Relaxed surfaces of NaInSnO4 (P21/c)

Miller indices refer to the conventional cell with roughly a = 6.3 Å, b = 11.3 Å, c = 9.6 Å, beta = 90.1°. A slab's termination, or an adsorbate's site, needn't be the most stable one. Unless it was free, the lattice is the bulk crystal's, which may come from another functional.

A (001) slab (16 In, 16 Na, 64 O and 16 Sn atoms), relaxed in r2SCAN:
112
Lattice="6.3822 0 0 0 11.2858 0 0 0 33.9935" pbc="T T F"
Na 2.427 10.606 7.381
Na 0.757 3.724 7.631
O 2.266 1.592 7.855
O 5.718 1.934 8.024
O 5.573 5.616 8.546
O 2.431 5.44 8.696
O 0.761 10.441 8.977
O 4.026 10.509 9.033
In 3.988 1.45 9.059
Sn 3.994 6.741 9.148
Sn 0.799 1.276 9.216
In 0.809 6.874 9.169
O 2.502 8.104 9.199
O 5.493 8.067 9.606
O 0.877 3.259 10.038
O 3.942 3.23 10.3
Sn 5.575 10.043 10.289
In 2.411 10.04 10.397
O 5.672 0.788 10.623
O 2.316 0.876 10.586
Sn 2.391 4.446 10.654
In 5.613 4.401 10.686
O 0.868 5.842 11.01
O 3.935 5.898 10.988
O 0.727 9.384 11.62
O 4.068 9.484 11.744
Na 4.002 1.58 12.155
Na 5.592 7.372 12.178
Na 0.802 1.613 12.3
Na 2.397 7.318 12.293
O 5.683 3.804 12.746
O 2.33 3.915 12.654
O 2.481 0.199 13.449
O 5.531 0.134 13.453
In 0.804 10.043 13.714
O 0.741 6.431 13.849
Sn 4.009 10.075 13.775
O 4.077 6.446 13.903
Sn 0.816 4.336 14.041
In 4.001 4.296 14.013
O 2.47 8.808 14.228
O 5.537 8.802 14.397
O 0.883 2.385 14.751
O 3.943 2.383 14.953
Sn 5.6 6.883 15.227
In 2.417 6.91 15.262
Sn 2.405 1.113 15.366
In 5.613 1.149 15.406
O 2.335 4.759 15.371
O 5.678 4.786 15.428
O 3.934 10.987 15.709
O 0.883 11.053 15.701
O 0.738 7.455 16.513
O 4.087 7.364 16.611
Na 2.401 9.576 16.944
Na 5.611 9.593 16.861
Na 4.029 3.933 17.049
Na 0.819 3.95 17.132
O 2.343 1.721 17.383
O 5.692 1.812 17.48
O 2.496 5.344 18.285
O 5.547 5.41 18.292
In 0.817 6.792 18.587
Sn 4.025 6.756 18.627
O 0.752 10.429 18.565
O 4.095 10.402 18.622
In 4.013 1.267 18.731
Sn 0.83 1.241 18.766
O 2.487 8.026 19.04
O 5.548 8.028 19.242
O 0.893 3.159 19.597
O 3.96 3.165 19.766
In 2.429 9.939 19.981
Sn 5.614 9.979 19.952
O 2.354 0.803 20.09
O 5.689 0.788 20.145
Sn 2.421 4.432 20.219
In 5.626 4.4 20.279
O 0.899 5.777 20.54
O 3.949 5.842 20.544
O 0.748 9.447 21.247
O 4.101 9.558 21.34
Na 4.033 1.676 21.701
Na 5.629 7.256 21.693
Na 0.838 1.73 21.816
Na 2.429 7.223 21.838
O 2.362 3.841 22.25
O 5.703 3.741 22.373
O 5.562 0.2 22.984
O 2.495 0.255 23.006
In 0.818 10.044 23.308
Sn 4.039 10.089 23.34
O 0.758 6.431 23.37
O 4.115 6.519 23.407
In 4.019 4.397 23.596
Sn 0.855 4.4 23.705
O 2.489 8.872 23.694
O 5.554 8.902 23.955
O 0.937 2.424 24.387
Sn 2.436 1.098 24.845
In 5.621 1.231 24.824
O 3.928 2.461 24.795
Sn 5.631 6.919 24.778
In 2.442 7.093 24.934
O 5.669 4.798 25.017
O 2.404 4.866 24.96
O 3.999 11.083 25.297
O 0.857 11.259 25.447
O 0.713 7.576 25.969
O 4.164 7.235 26.139
Na 5.674 9.367 26.363
Na 4.003 4.963 26.613

A (001) slab (16 In, 16 Na, 64 O and 16 Sn atoms), relaxed in r2SCAN:
112
Lattice="6.3822 0 0 0 11.2858 0 0 0 34.1388" pbc="T T F"
Na 5.533 10.822 7.329
Na 3.937 3.712 7.755
O 5.602 1.728 8.014
O 2.384 1.859 8.021
O 5.442 5.596 8.599
O 2.495 5.425 8.78
O 0.68 10.509 9.004
O 4.102 10.409 9.084
Sn 0.828 1.39 9.195
In 0.773 6.742 9.151
In 3.959 1.294 9.281
Sn 3.978 6.797 9.312
O 2.416 8.044 9.363
O 5.538 8.053 9.69
O 0.832 3.2 10.247
O 3.937 3.257 10.281
In 2.377 9.998 10.303
Sn 5.601 10.054 10.441
O 2.297 0.811 10.633
O 5.655 0.821 10.694
Sn 2.366 4.427 10.727
In 5.591 4.398 10.807
O 0.843 5.818 11.048
O 3.916 5.889 11.117
O 0.754 9.403 11.692
O 4.053 9.485 11.801
Na 0.807 1.609 12.326
Na 4.007 1.602 12.296
Na 2.365 7.36 12.334
Na 5.597 7.371 12.258
O 2.333 3.901 12.73
O 5.661 3.79 12.847
O 5.531 0.136 13.516
O 2.483 0.214 13.527
In 0.811 10.058 13.783
Sn 4.006 10.076 13.829
O 0.738 6.424 13.91
O 4.076 6.452 13.982
Sn 0.812 4.329 14.122
In 3.992 4.307 14.105
O 2.467 8.814 14.297
O 5.541 8.805 14.455
O 0.881 2.386 14.834
O 3.944 2.385 15.028
In 2.415 6.916 15.325
Sn 5.601 6.89 15.299
Sn 2.406 1.114 15.444
O 2.329 4.764 15.45
In 5.611 1.148 15.48
O 5.678 4.794 15.509
O 3.938 10.986 15.774
O 0.882 11.055 15.774
O 0.74 7.459 16.581
O 4.085 7.368 16.681
Na 5.611 9.596 16.926
Na 2.401 9.574 17.005
Na 4.029 3.931 17.134
Na 0.819 3.954 17.213
O 2.345 1.725 17.458
O 5.69 1.816 17.558
O 2.492 5.343 18.365
O 5.549 5.412 18.365
O 0.752 10.437 18.63
In 0.819 6.791 18.659
Sn 4.024 6.757 18.695
O 4.102 10.407 18.689
Sn 0.829 1.247 18.84
In 4.015 1.273 18.814
O 2.487 8.028 19.111
O 5.549 8.029 19.304
O 0.889 3.162 19.684
O 3.963 3.171 19.842
In 2.438 9.95 20.034
Sn 5.619 9.972 20.017
O 2.355 0.809 20.157
O 5.692 0.781 20.229
Sn 2.424 4.433 20.31
In 5.62 4.415 20.355
O 0.899 5.779 20.623
O 3.947 5.857 20.612
O 0.769 9.433 21.292
O 4.097 9.544 21.409
Na 4.066 1.717 21.805
Na 2.423 7.245 21.843
Na 5.623 7.252 21.813
Na 0.833 1.728 21.881
O 2.377 3.842 22.338
O 5.676 3.76 22.447
O 2.514 0.246 23.021
O 5.588 0.175 23.091
In 0.84 10.041 23.332
O 0.775 6.464 23.445
Sn 4.064 10.07 23.412
O 4.134 6.454 23.506
Sn 0.829 4.411 23.698
In 4.053 4.355 23.836
O 5.598 8.843 23.892
O 2.493 8.9 23.858
O 0.892 2.41 24.449
Sn 2.452 1.154 24.826
O 4.014 2.401 24.776
In 2.471 6.937 24.857
Sn 5.602 7.033 24.943
In 5.657 1.099 24.987
O 2.328 4.766 25.055
O 5.75 4.866 25.135
O 3.935 11.068 25.358
O 0.988 11.239 25.54
O 0.828 7.371 26.125
O 4.047 7.502 26.118
Na 2.493 9.355 26.384
Na 0.897 5.179 26.81

A (010) slab (8 In, 8 Na, 32 O and 8 Sn atoms), relaxed in r2SCAN:
56
Lattice="6.3822 0 0 0.032 9.5577 0 0 0 25.3246" pbc="T T F"
O 3.929 4.875 7.449
O 0.899 4.72 7.478
O 5.683 7.673 8.001
O 2.35 7.559 8.103
Na 4.01 2.64 8.19
Na 0.817 2.564 8.328
In 5.623 5.491 8.442
Sn 2.393 5.465 8.554
In 4.011 8.753 8.611
O 2.306 0.626 8.745
Sn 0.826 8.752 8.712
O 5.671 0.711 8.89
O 2.475 3.584 9.706
O 5.534 3.611 9.736
O 3.928 5.949 10.045
O 0.879 5.986 9.973
O 0.766 8.842 10.725
O 4.083 8.927 10.694
Sn 4.008 4.098 11.019
In 2.409 0.739 11.113
Sn 5.575 0.712 11.106
In 0.806 4.088 11.053
Na 5.592 7.064 11.425
Na 2.415 7.136 11.488
O 0.737 1.951 11.619
O 4.063 2.047 11.614
O 2.475 4.542 12.304
O 5.535 4.706 12.302
O 2.491 9.321 13.021
O 5.551 9.485 13.022
O 0.753 6.73 13.706
O 4.079 6.826 13.71
Na 2.399 2.357 13.837
Na 5.576 2.286 13.899
In 2.425 5.517 14.211
Sn 5.591 5.491 14.219
In 0.822 8.867 14.272
Sn 4.024 8.876 14.306
O 0.75 4.063 14.6
O 4.067 4.148 14.631
O 3.912 1.17 15.28
O 0.863 1.207 15.352
O 2.491 8.362 15.619
O 5.55 8.39 15.588
O 5.687 5.49 16.435
Sn 0.81 3.973 16.613
O 2.322 5.405 16.58
In 3.995 3.974 16.714
Sn 2.377 0.686 16.771
In 5.608 0.712 16.883
Na 0.833 7.343 16.997
Na 4.026 7.419 17.134
O 2.334 2.78 17.221
O 5.667 2.894 17.324
O 0.915 9.499 17.847
O 3.913 0.096 17.875

A (011) slab (16 In, 16 Na, 64 O and 16 Sn atoms), relaxed in r2SCAN with the first 54 atoms held:
112
Lattice="6.3822 0 0 0.032 14.7892 0 0 0 30.2459" pbc="T T F"
O 2.487 12.117 11.88
O 5.551 12.238 12.022
O 0.879 5.044 12.259
In 0.819 10.871 12.309
O 3.943 5.163 12.401
Sn 4.025 10.871 12.362
O 2.481 2.542 12.687
O 5.531 2.494 12.732
O 0.759 14.605 12.696
O 4.099 14.733 12.719
Na 0.824 7.74 13.036
Na 4.029 7.681 12.991
O 2.497 9.562 13.004
O 5.547 9.615 12.964
Sn 2.405 4.483 13.551
In 5.611 4.535 13.559
In 0.803 1.641 13.863
Sn 4.009 1.694 13.872
O 3.949 11.404 14.419
Na 5.623 13.226 14.386
Na 2.417 13.285 14.432
O 0.9 11.351 14.459
O 3.933 3.635 14.736
O 0.884 3.683 14.691
O 2.347 6.232 14.704
O 5.687 6.361 14.726
O 2.471 1.013 15.022
Sn 2.421 10.095 15.06
In 5.627 10.095 15.114
O 5.535 1.133 15.164
O 0.895 8.728 15.401
O 3.959 8.849 15.542
In 4.013 6.764 16.039
Sn 0.829 6.757 16.071
O 0.768 13.69 16.225
O 4.113 13.75 16.259
Na 5.607 3.302 16.528
Na 2.401 3.337 16.594
Sn 5.601 0.147 16.998
In 2.417 0.181 16.996
O 2.363 10.944 16.976
O 5.703 10.945 17.106
O 0.752 5.039 17.288
O 4.097 5.063 17.353
O 2.349 7.291 17.363
O 5.694 7.314 17.428
O 0.743 1.408 17.61
O 4.083 1.41 17.74
Sn 0.845 12.206 17.718
In 4.029 12.173 17.72
Na 4.045 9.016 18.123
Na 0.84 9.051 18.188
O 2.365 13.393 18.458
O 5.71 13.453 18.492
O 5.657 0.197 7.459
O 2.326 14.25 7.691
In 3.959 0.312 8.572
Sn 0.792 0.28 8.695
O 4.08 7.791 8.927
O 0.744 7.623 8.972
Na 2.42 12.104 9.341
Na 5.585 11.858 9.588
O 2.343 4.762 9.767
In 2.404 8.699 9.779
O 2.321 1.132 9.87
O 5.665 4.775 9.881
Sn 5.617 8.648 9.864
O 5.683 1.074 10.078
O 0.733 13.52 10.061
O 4.096 13.587 10.093
O 0.73 10.101 10.186
Sn 0.84 5.924 10.389
In 3.983 5.898 10.357
O 4.105 10.111 10.366
Na 0.85 2.946 10.745
Na 4.07 2.939 10.767
O 2.343 7.219 11.205
O 5.667 7.258 11.272
Sn 5.608 14.25 11.367
In 2.435 14.259 11.378
Sn 5.62 5.616 18.642
In 2.429 5.62 18.688
O 2.471 3.505 19.153
O 5.562 3.615 19.289
In 0.812 2.312 19.592
Sn 4.029 2.322 19.636
O 0.905 11.321 19.618
O 2.507 8.652 19.925
O 3.972 11.513 19.851
O 0.757 5.93 19.974
O 4.098 6.061 19.96
O 5.573 8.603 20.02
O 2.5 0.976 20.237
O 5.542 1.023 20.228
Na 4.044 13.941 20.186
Na 0.862 14.005 20.302
Sn 2.451 10.452 20.779
In 5.625 10.517 20.852
In 0.81 7.707 21.337
Sn 4.055 7.735 21.277
O 3.935 2.865 21.707
Na 2.391 4.736 21.707
Na 5.592 4.759 21.682
O 0.898 2.823 21.911
O 3.962 9.806 21.977
O 0.921 10.003 21.973
O 2.5 6.938 22.198
Sn 2.414 1.413 22.257
O 5.546 6.965 22.328
In 5.633 1.385 22.356
O 0.907 0.156 22.579
O 3.944 0.425 22.998

A (021) slab (24 In, 24 Na, 96 O and 24 Sn atoms), relaxed in r2SCAN:
168
Lattice="6.3822 0 0 0.064 22.1984 0 0 0 29.0773" pbc="T T F"
O 0.938 17.491 7.495
Na 1.958 3.307 7.576
Na 5.27 3.469 7.644
O 0.917 11.414 7.585
O 3.94 11.448 7.65
O 0.656 5.23 7.717
O 4.051 5.415 7.677
Na 4.002 13.629 7.741
Na 0.897 13.639 7.769
O 3.951 18.23 8.312
O 4.137 21.092 8.526
In 5.652 17.061 8.647
Sn 2.402 17.016 8.728
O 0.765 20.898 8.687
O 0.72 1.44 8.816
In 2.372 5.891 8.814
Sn 2.411 10.893 8.816
In 5.635 11.092 8.792
Sn 5.563 6.059 8.874
O 3.942 15.621 8.943
In 2.382 0.033 9.023
O 4.066 1.527 8.974
O 5.534 8.217 8.976
O 2.477 8.718 8.951
Sn 5.584 0.054 9.155
O 0.884 15.634 9.326
O 5.69 13.232 9.519
O 2.36 13.061 9.604
O 2.447 3.844 9.698
O 5.479 4.045 9.85
O 0.793 6.37 10.205
O 0.838 10.625 10.22
O 4.032 10.574 10.241
In 4.012 19.604 10.21
O 3.957 6.45 10.253
In 0.817 8.498 10.39
Sn 3.998 8.507 10.371
O 2.236 18.252 10.375
O 5.771 18.363 10.383
Sn 0.84 19.799 10.537
In 0.766 2.923 10.578
Sn 3.974 2.882 10.631
In 4.017 14.052 10.6
Sn 0.845 14.051 10.661
O 2.443 21.079 10.786
O 5.662 21.182 10.878
O 5.518 1.768 11.469
O 2.437 1.77 11.576
O 2.475 8.601 11.736
O 2.392 15.031 11.674
O 5.671 15.047 11.734
O 5.537 8.624 11.777
Na 5.578 5.676 11.956
Na 2.387 5.788 11.96
Na 0.833 16.931 11.973
Na 4.057 16.948 12.013
Na 2.429 11.016 12.088
Na 5.626 10.991 12.076
Na 0.777 0.039 12.436
O 3.913 3.918 12.443
O 0.762 12.861 12.396
Na 4.009 22.093 12.362
O 0.844 3.887 12.495
O 4.102 12.881 12.452
O 3.966 19.547 12.558
O 0.901 19.556 12.569
O 0.739 6.76 13.433
O 4.078 6.837 13.441
Sn 2.375 2.889 13.456
In 5.584 2.891 13.513
In 2.442 13.849 13.51
Sn 5.611 13.85 13.484
In 2.417 8.237 13.805
Sn 5.603 8.195 13.792
O 2.504 17.225 13.756
O 5.563 17.195 13.821
Sn 2.45 19.346 13.908
In 5.621 19.392 13.902
O 0.741 9.581 14.037
O 0.855 1.68 14.195
O 3.915 1.795 14.22
O 4.086 9.626 14.154
O 2.389 21.367 14.484
O 5.711 21.483 14.494
O 0.767 14.683 14.583
O 4.089 14.8 14.594
O 2.328 4.342 14.923
O 2.499 12.173 14.857
O 5.559 12.288 14.882
O 5.674 4.387 15.04
In 0.857 16.775 15.175
Sn 4.028 16.821 15.169
In 3.997 5.731 15.272
Sn 0.811 5.773 15.285
O 3.974 18.942 15.321
O 0.916 18.972 15.256
Sn 0.803 0.118 15.593
In 3.972 0.119 15.568
O 2.336 7.131 15.636
O 5.675 7.208 15.644
In 0.83 11.077 15.564
Sn 4.039 11.079 15.622
O 2.512 16.62 16.519
O 5.577 16.61 16.508
O 2.312 1.087 16.626
O 2.501 10.05 16.634
O 5.57 10.082 16.582
Na 5.637 13.929 16.641
O 5.652 1.107 16.681
Na 2.469 14.073 16.715
Na 0.788 2.977 17.002
Na 3.985 2.952 16.989
Na 4.028 8.18 17.117
Na 0.836 8.292 17.121
Na 2.421 19.218 17.064
Na 5.645 19.235 17.104
O 0.878 5.344 17.3
O 3.939 5.367 17.341
O 0.807 21.119 17.343
O 4.086 21.135 17.403
O 3.977 12.198 17.502
O 0.897 12.2 17.608
O 0.816 14.984 18.199
O 4.035 15.088 18.292
Sn 2.44 11.086 18.447
Sn 5.633 22.116 18.416
In 5.648 11.045 18.499
Sn 5.638 16.367 18.54
In 2.462 22.114 18.477
Sn 2.417 5.461 18.706
In 5.597 5.47 18.687
O 0.707 17.804 18.695
O 4.243 17.914 18.702
O 2.382 3.394 18.837
O 2.457 7.518 18.824
O 5.576 3.343 18.857
O 5.621 7.598 18.872
In 2.466 16.562 18.867
O 0.936 9.923 19.227
O 3.967 10.125 19.379
O 4.055 0.907 19.473
O 0.724 0.736 19.559
O 5.594 20.532 19.751
Sn 0.831 13.914 19.922
O 3.937 5.25 20.126
O 0.881 5.751 20.102
O 2.349 12.441 20.104
In 4.032 13.936 20.054
O 2.536 20.545 20.134
Sn 0.851 7.909 20.203
In 0.779 2.876 20.285
Sn 4.003 3.075 20.262
In 4.042 8.077 20.263
O 5.694 12.528 20.261
Sn 4.076 19.151 20.349
O 5.713 15.269 20.39
In 0.826 19.106 20.43
O 2.342 15.075 20.551
O 2.527 17.936 20.765
Na 2.412 0.339 21.337
Na 5.517 0.329 21.308
O 2.474 2.52 21.428
O 2.363 8.553 21.4
O 5.758 8.738 21.361
Na 1.144 10.499 21.433
O 5.497 2.554 21.493
Na 4.456 10.661 21.501
O 5.54 18.675 21.583
